Relaxed structures: AlGeTe3

In AlGeTe3, every Ge atom was replaced by Si, Sn or Pb. Each began in the structure of AlGeTe3, and the atoms and the lattice relaxed within its symmetry.

AlGeTe3 (P-31m), relaxed in LDA (VASP):
{"group": "P-31m", "cell": {"a": 6.861, "c": 7.01}, "sites": [["Al", "2c", "1/3", "2/3", 0], ["Ge", "2e", 0, 0, 0.1704], ["Te", "6k", 0, 0.3663, 0.2523]]}

AlGeTe3 (P-31m), relaxed in vdW-DF3-opt2 (Quantum ESPRESSO):
{"group": "P-31m", "cell": {"a": 6.958, "c": 7.108}, "sites": [["Al", "2c", "1/3", "2/3", 0], ["Ge", "2e", 0, 0, 0.1691], ["Te", "6k", 0, 0.3651, 0.2516]]}

AlGeTe3 (P-31m), relaxed in rev-vdW-DF2 (CP2K):
{"group": "P-31m", "cell": {"a": 7.027, "c": 7.18}, "sites": [["Al", "2c", "1/3", "2/3", 0], ["Ge", "2e", 0, 0, 0.1689], ["Te", "6k", 0, 0.3656, 0.2507]]}

AlPbTe3 (P-31m), unstable to distortion according to a learned potential, relaxed in rVV10 (our DFT code):
{"group": "P-31m", "cell": {"a": 7.547, "c": 6.691}, "sites": [["Al", "2c", "1/3", "2/3", 0], ["Pb", "2e", 0, 0, 0.2495], ["Te", "6k", 0, 0.407, 0.2516]]}

AlPbTe3 (P-31m), unstable to distortion according to a learned potential, relaxed in LDA (VASP):
{"group": "P-31m", "cell": {"a": 7.333, "c": 6.495}, "sites": [["Al", "2c", "1/3", "2/3", 0], ["Pb", "2e", 0, 0, 0.2474], ["Te", "6k", 0, 0.4052, 0.2538]]}

AlPbTe3 (P-31m), unstable to distortion according to a learned potential, relaxed in vdW-DF3-opt2 (Quantum ESPRESSO):
{"group": "P-31m", "cell": {"a": 7.44, "c": 6.618}, "sites": [["Al", "2c", "1/3", "2/3", 0], ["Pb", "2e", 0, 0, 0.2477], ["Te", "6k", 0, 0.4058, 0.2522]]}

AlPbTe3 (P-31m), unstable to distortion according to a learned potential, relaxed in rev-vdW-DF2 (CP2K):
{"group": "P-31m", "cell": {"a": 7.532, "c": 6.668}, "sites": [["Al", "2c", "1/3", "2/3", 0], ["Pb", "2e", 0, 0, 0.2484], ["Te", "6k", 0, 0.407, 0.2514]]}

AlSnTe3 (P-31m), held on the lattice of AlGeTe3, relaxed in r2SCAN+rVV10 (our DFT code):
{"group": "P-31m", "cell": {"a": 6.936, "c": 7.169}, "sites": [["Al", "2c", "1/3", "2/3", 0], ["Sn", "2e", 0, 0, 0.1893], ["Te", "6k", 0, 0.3871, 0.2513]]}

AlSnTe3 (P-31m), held on the lattice of AlGeTe3, relaxed in rVV10 (our DFT code):
{"group": "P-31m", "cell": {"a": 7.056, "c": 7.152}, "sites": [["Al", "2c", "1/3", "2/3", 0], ["Sn", "2e", 0, 0, 0.1943], ["Te", "6k", 0, 0.389, 0.2554]]}
